Relaxed surfaces of CdBi2O6 (P-31m)

Miller indices refer to the conventional cell with roughly a = 5.6 Å, c = 4.7 Å. A slab's termination, or an adsorbate's site, needn't be the most stable one. Unless it was free, the lattice is the bulk crystal's, which may come from another functional.

A (0001) slab with H added as an adsorbate (8 Bi, 4 Cd, 1 H and 24 O atoms, net moment 1 μB), relaxed in r2SCAN with the first 11 atoms held:
37
Lattice="5.5394 0 0 0 9.5945 0 0 0 24.0194" pbc="T T F"
Cd 0.017 9.593 7.005
O 2.133 0.004 7.157
O 4.472 1.812 7.163
O 1.697 2.93 7.185
O 4.825 4.798 7.222
O 1.693 6.673 7.182
O 4.467 7.783 7.159
Bi 0.011 3.239 8.339
Bi 0.009 6.36 8.336
Bi 2.753 1.641 8.383
Bi 2.751 7.959 8.383
O 3.646 0.002 9.406
O 0.92 1.623 9.461
O 3.784 3.072 9.533
O 3.782 6.527 9.531
O 0.916 7.979 9.458
O 0.803 4.801 9.557
Cd 2.796 4.799 10.679
Cd 5.512 0.001 10.795
O 1.979 0.001 12.026
O 4.575 1.638 12.129
O 1.826 3.26 12.136
O 1.819 6.346 12.128
O 4.577 7.966 12.131
O 4.57 4.799 12.266
Bi 2.734 1.625 13.139
Bi 2.735 7.969 13.139
Bi 5.537 6.429 13.249
Bi 5.538 3.165 13.251
O 1.104 1.832 14.395
O 1.106 7.754 14.395
O 3.804 2.946 14.452
O 0.629 4.795 14.491
Cd 2.757 4.796 14.525
O 3.804 6.644 14.453
O 3.405 9.593 14.489
H 2.826 -0.001 15.27

A (0001) slab with H added as an adsorbate (8 Bi, 4 Cd, 1 H and 24 O atoms, net moment 1 μB), relaxed in r2SCAN with the first 11 atoms held:
37
Lattice="5.5394 0 0 0 9.5945 0 0 0 24.0194" pbc="T T F"
Cd 0.017 9.593 7.005
O 2.133 0.004 7.157
O 4.472 1.812 7.163
O 1.697 2.93 7.185
O 4.825 4.798 7.222
O 1.693 6.673 7.182
O 4.467 7.783 7.159
Bi 0.011 3.239 8.339
Bi 0.009 6.36 8.336
Bi 2.753 1.641 8.383
Bi 2.751 7.959 8.383
O 0.908 1.614 9.449
O 0.906 7.984 9.448
O 3.56 0.002 9.474
O 3.791 3.069 9.53
O 0.835 4.802 9.547
O 3.79 6.532 9.529
Cd 2.843 4.8 10.724
Cd 5.449 9.593 10.717
O 4.611 1.641 12.133
O 4.619 7.959 12.144
O 2.006 3.166 12.16
O 4.749 4.8 12.175
O 2.011 6.433 12.164
O 1.634 9.591 12.333
H 0.939 9.59 13.027
Bi 0.14 3.171 13.178
Bi 0.147 6.421 13.184
Bi 2.905 1.63 13.382
Bi 2.914 7.96 13.394
O 3.58 0.003 14.425
O 1.157 1.866 14.442
O 0.77 4.789 14.429
O 3.989 3.02 14.512
O 3.998 6.566 14.523
O 1.167 7.713 14.454
Cd 2.857 4.797 14.752

A (0001) slab with H added as an adsorbate (8 Bi, 4 Cd, 1 H and 24 O atoms, net moment 1 μB), relaxed in r2SCAN with the first 11 atoms held:
37
Lattice="5.5394 0 0 0 9.5945 0 0 0 24.0194" pbc="T T F"
Cd 0.017 9.593 7.005
O 2.133 0.004 7.157
O 4.472 1.812 7.163
O 1.697 2.93 7.185
O 4.825 4.798 7.222
O 1.693 6.673 7.182
O 4.467 7.783 7.159
Bi 0.011 3.239 8.339
Bi 0.009 6.36 8.336
Bi 2.753 1.641 8.383
Bi 2.751 7.959 8.383
O 3.644 0.008 9.399
O 0.919 1.637 9.457
O 3.782 3.072 9.517
O 3.776 6.505 9.514
O 0.917 7.977 9.456
O 0.805 4.805 9.568
Cd 2.775 4.754 10.7
Cd 5.511 0.071 10.816
O 4.566 8.035 12.03
O 1.898 0.027 12.083
O 4.482 1.678 12.125
O 1.794 3.185 12.191
O 4.515 4.661 12.178
O 1.979 6.43 12.21
Bi 5.508 6.375 13.015
Bi 2.826 8.094 13.202
Bi 2.712 1.59 13.293
Bi 5.496 3.117 13.266
O 3.438 0.022 14.424
O 1 1.781 14.436
O 0.602 4.8 14.393
Cd 2.735 4.865 14.435
O 3.846 6.681 14.395
O 1.066 7.761 14.45
O 3.769 2.994 14.491
H 0.613 8.567 14.748

A (0001) slab (8 Bi, 4 Cd and 24 O atoms), relaxed in r2SCAN with the first 11 atoms held:
36
Lattice="5.5394 0 0 0 9.5945 0 0 0 24.0194" pbc="T T F"
Cd 0.017 9.593 7.005
O 2.133 0.004 7.157
O 4.472 1.812 7.163
O 1.697 2.93 7.185
O 4.825 4.798 7.222
O 1.693 6.673 7.182
O 4.467 7.783 7.159
Bi 0.011 3.239 8.339
Bi 0.009 6.36 8.336
Bi 2.753 1.641 8.383
Bi 2.751 7.959 8.383
O 3.66 0.003 9.39
O 0.912 1.616 9.443
O 0.912 7.983 9.444
O 3.775 3.09 9.508
O 0.814 4.802 9.548
O 3.774 6.511 9.505
Cd 2.79 4.798 10.71
Cd 5.51 0.002 10.846
O 4.523 1.709 12.048
O 1.946 9.588 12.011
O 1.845 3.178 12.111
O 1.853 6.404 12.12
O 4.527 7.884 12.054
O 4.637 4.797 12.168
Bi 2.748 1.559 13.217
Bi 0.006 3.156 13.174
Bi 0.01 6.434 13.175
Bi 2.752 8.034 13.223
O 3.473 0.003 14.337
O 1.06 1.863 14.369
O 3.825 2.987 14.392
O 0.627 4.793 14.398
O 3.834 6.613 14.4
O 1.067 7.72 14.375
Cd 2.743 4.802 14.538
